Relaxed crystal structures

U2In3Sn3 (Pmmm), relaxed in r2SCAN:
{"group": "Pmmm", "cell": {"a": 4.655, "b": 4.758, "c": 9.122}, "sites": [["U", "2q", 0, 0, 0.2533], ["In", "1e", 0, 0.5, 0], ["In", "2t", 0.5, 0.5, 0.2462], ["Sn", "1b", 0.5, 0, 0], ["Sn", "1d", 0.5, 0, 0.5], ["Sn", "1g", 0, 0.5, 0.5]]}

La2In3Sn3 (Pmmm), relaxed in PBE:
{"group": "Pmmm", "cell": {"a": 4.813, "b": 4.883, "c": 9.444}, "sites": [["La", "2q", 0, 0, 0.2531], ["In", "1e", 0, 0.5, 0], ["In", "2t", 0.5, 0.5, 0.2472], ["Sn", "1b", 0.5, 0, 0], ["Sn", "1d", 0.5, 0, 0.5], ["Sn", "1g", 0, 0.5, 0.5]]}

La3Pt2Sn3 (Cmcm), relaxed in r2SCAN:
{"group": "Cmcm", "cell": {"a": 4.697, "b": 11.314, "c": 15.822}, "sites": [["La", "8f", 0, 0.4117, 0.1088], ["La", "4c", 0, 0.134, 0.25], ["Pt", "8f", 0, 0.6926, 0.1067], ["Sn", "8f", 0, 0.1283, 0.0338], ["Sn", "4c", 0, 0.8357, 0.25]]}

Y3Pt2Sn3 (Cmcm), relaxed in r2SCAN:
{"group": "Cmcm", "cell": {"a": 4.544, "b": 10.857, "c": 15.166}, "sites": [["Y", "8f", 0, 0.4188, 0.1112], ["Y", "4c", 0, 0.1454, 0.25], ["Pt", "8f", 0, 0.6981, 0.109], ["Sn", "8f", 0, 0.1283, 0.0331], ["Sn", "4c", 0, 0.853, 0.25]]}

La3Pt2Sn3 (P-62m), relaxed in r2SCAN:
{"group": "P-62m", "cell": {"a": 7.736, "c": 4.096}, "sites": [["La", "3g", 0.596, 0, 0.5], ["Pt", "2c", "1/3", "2/3", 0], ["Sn", "3f", 0.246, 0, 0]]}

Sr3Pt2Sn3 (P-62m), relaxed in r2SCAN:
{"group": "P-62m", "cell": {"a": 7.764, "c": 4.587}, "sites": [["Sr", "3g", 0.647, 0, 0.5], ["Pt", "2c", "1/3", "2/3", 0], ["Sn", "3f", 0.3179, 0, 0]]}

Ca3Pt2Sn3 (P-62m), relaxed in r2SCAN:
{"group": "P-62m", "cell": {"a": 7.45, "c": 4.065}, "sites": [["Ca", "3g", 0.6023, 0, 0.5], ["Pt", "2c", "1/3", "2/3", 0], ["Sn", "3f", 0.2582, 0, 0]]}

La3Sn3As2 (Cmcm), relaxed in r2SCAN:
{"group": "Cmcm", "cell": {"a": 4.449, "b": 47.877, "c": 4.364}, "sites": [["La", "4c", 0, 0.0388, 0.25], ["La", "4c", 0, 0.3464, 0.25], ["La", "4c", 0, 0.2181, 0.25], ["As", "4c", 0, 0.1549, 0.25], ["As", "4c", 0, 0.2821, 0.25], ["Sn", "4c", 0, 0.4797, 0.25], ["Sn", "4c", 0, 0.5924, 0.25], ["Sn", "4c", 0, 0.9042, 0.25]]}

Ce3Pt2Sn3 (Cmcm), relaxed in r2SCAN:
{"group": "Cmcm", "cell": {"a": 4.661, "b": 11.16, "c": 15.637}, "sites": [["Ce", "8f", 0, 0.4139, 0.1094], ["Ce", "4c", 0, 0.138, 0.25], ["Pt", "8f", 0, 0.6942, 0.1075], ["Sn", "8f", 0, 0.1281, 0.0336], ["Sn", "4c", 0, 0.8412, 0.25]]}

La3Pt2Sn3 (Cmcm), relaxed in r2SCAN:
{"group": "Cmcm", "cell": {"a": 8.896, "b": 8.669, "c": 11.279}, "sites": [["La", "4c", 0, 0.6415, 0.25], ["La", "8e", 0.2142, 0, 0], ["Sn", "4c", 0, 0.0128, 0.25], ["Sn", "8f", 0, 0.2915, 0.4088], ["Pt", "8g", 0.2342, 0.349, 0.25]]}

La3Sn3Ge2 (Cmcm), relaxed in r2SCAN:
{"group": "Cmcm", "cell": {"a": 10.135, "b": 8.322, "c": 10.341}, "sites": [["La", "4c", 0, 0.6446, 0.25], ["La", "8e", 0.2087, 0, 0], ["Sn", "4c", 0, 0.0375, 0.25], ["Sn", "8f", 0, 0.3123, 0.4436], ["Ge", "8g", 0.2062, 0.2851, 0.25]]}

La3Pt2Sn3 (Cmcm), relaxed in PBE:
{"group": "Cmcm", "cell": {"a": 4.714, "b": 11.336, "c": 15.863}, "sites": [["La", "8f", 0, 0.4144, 0.1094], ["La", "4c", 0, 0.1373, 0.25], ["Pt", "8f", 0, 0.695, 0.1076], ["Sn", "8f", 0, 0.1287, 0.0338], ["Sn", "4c", 0, 0.8403, 0.25]]}

La3Pt2Sn3 (P-6), relaxed in r2SCAN:
{"group": "P-6", "cell": {"a": 7.683, "c": 4.155}, "sites": [["La", "3k", 0.5849, 0.0021, 0.5], ["Pt", "1b", 0, 0, 0.5], ["Pt", "1c", "1/3", "2/3", 0], ["Sn", "3j", 0.2465, 1.0037, 0]]}

La3Pt2Sn3 (Cmcm), relaxed in r2SCAN:
{"group": "Cmcm", "cell": {"a": 4.554, "b": 11.88, "c": 15.591}, "sites": [["La", "8f", 0, 0.4317, 0.1005], ["La", "4c", 0, 0.1367, 0.25], ["Sn", "8f", 0, 0.7189, 0.0891], ["Pt", "8f", 0, 0.1085, 0.0427], ["Sn", "4c", 0, 0.8531, 0.25]]}
